Relaxed structures: RbSbTe2

One point defect at a time was put into RbSbTe2: Te vacancy; F interstitial. The perfect cell has 28 atoms. Its lattice was held, and the atoms relaxed.

A neutral Te vacancy in RbSbTe2 (R-3m), 28-atom cell, relaxed in r2SCAN (VASP):
27
Lattice="-4.5089 -5.2065 -8.5754 6.7634 -1.3016 -8.5754 2.2545 -6.5081 8.5754" pbc="T T T"
Te 2.256 -6.485 -11.147
Rb 2.27 -9.136 -8.572
Rb -0.021 -5.19 -8.605
Rb 4.502 -5.225 -8.568
Rb 6.689 -1.352 -8.619
Te -2.366 -3.993 -6.061
Te 2.2 -11.741 -6.025
Te -0.034 -7.846 -5.982
Te 4.53 -7.837 -5.987
Te 2.248 -3.88 -5.994
Te 6.689 -3.878 -5.93
Sb 4.396 -2.622 -4.478
Sb -0.147 -10.319 -4.425
Sb 4.577 -10.463 -4.339
Sb -2.326 -6.346 -4.282
Sb 2.338 -6.58 -4.158
Sb 6.772 -6.578 -4.218
Sb 0.392 -2.473 -4.051
Te 6.811 -9.17 -2.626
Te -2.281 -9.137 -2.574
Te 2.267 -9.099 -2.578
Te 4.495 -5.235 -2.578
Te 0.04 -5.139 -2.592
Rb -0.002 -7.808 -0.018
Rb 4.52 -7.828 -0.043
Rb 2.221 -3.9 -0.005
Te 2.275 -6.498 2.597

A neutral Te vacancy in RbSbTe2 (R-3m), 28-atom cell, relaxed in PBEsol (GPAW):
27
Lattice="-4.4412 -5.1282 -8.479 6.6617 -1.2821 -8.479 2.2206 -6.4103 8.479" pbc="T T T"
Te 2.172 -6.41 -11.038
Rb 2.228 -8.985 -8.48
Rb 4.427 -5.15 -8.496
Rb -0.022 -5.133 -8.496
Te 2.179 -11.549 -5.952
Te -0.033 -7.739 -5.878
Te 4.447 -7.703 -5.926
Te -2.222 -3.873 -5.928
Te 2.213 -3.864 -5.949
Te 6.601 -3.812 -5.862
Sb -0.074 -10.291 -4.307
Sb 4.494 -10.285 -4.269
Sb 4.325 -2.554 -4.325
Sb 2.243 -6.452 -4.175
Sb 6.656 -6.432 -4.196
Sb -2.253 -6.325 -4.221
Sb 0.305 -2.423 -4.12
Te -2.236 -8.989 -2.553
Te 2.208 -8.999 -2.569
Te 6.723 -9.016 -2.587
Te 0.035 -5.062 -2.563
Te 4.427 -5.123 -2.56
Rb 4.447 -7.719 -0.057
Rb -0.01 -7.688 -0.031
Rb 8.85 -7.692 -0.006
Rb 2.196 -3.845 0
Te 2.223 -6.412 2.535

A neutral F interstitial in RbSbTe2 (R-3m), 28-atom cell, relaxed in r2SCAN (VASP):
{"group": "R3", "cell": {"a": 11.93, "c": 25.726}, "sites": [["F", "3a", 0, 0, 0.5008], ["Rb", "3a", 0, 0, 0.8553], ["Rb", "9b", 0.0439, 0.2259, 0.5225], ["Rb", "9b", 0.1475, 0.7172, 0.8561], ["Sb", "3a", 0, 0, 0.3578], ["Sb", "9b", 0.0571, 0.241, 0.0214], ["Sb", "9b", 0.1415, 0.7074, 0.3579], ["Te", "3a", 0, 0, 0.087], ["Te", "3a", 0, 0, 0.6278], ["Te", "9b", 0.0443, 0.2405, 0.7564], ["Te", "9b", 0.0505, 0.2359, 0.2917], ["Te", "9b", 0.1377, 0.7189, 0.0874], ["Te", "9b", 0.1393, 0.7134, 0.6216]]}

A neutral F interstitial in RbSbTe2 (R-3m), 28-atom cell, relaxed in PBEsol (GPAW):
{"group": "R3", "cell": {"a": 11.75, "c": 25.437}, "sites": [["F", "3a", 0, 0, 0.4998], ["Rb", "3a", 0, 0, 0.1452], ["Rb", "9b", 0.051, 0.8143, 0.8104], ["Rb", "9b", 0.1495, 0.4393, 0.1441], ["Sb", "3a", 0, 0, 0.6397], ["Sb", "9b", 0.0422, 0.8084, 0.3093], ["Sb", "9b", 0.1472, 0.4269, 0.6455], ["Te", "3a", 0, 0, 0.3732], ["Te", "3a", 0, 0, 0.9129], ["Te", "9b", 0.0474, 0.8069, 0.0452], ["Te", "9b", 0.052, 0.8038, 0.5787], ["Te", "9b", 0.1364, 0.4254, 0.9105], ["Te", "9b", 0.149, 0.4313, 0.3748]]}
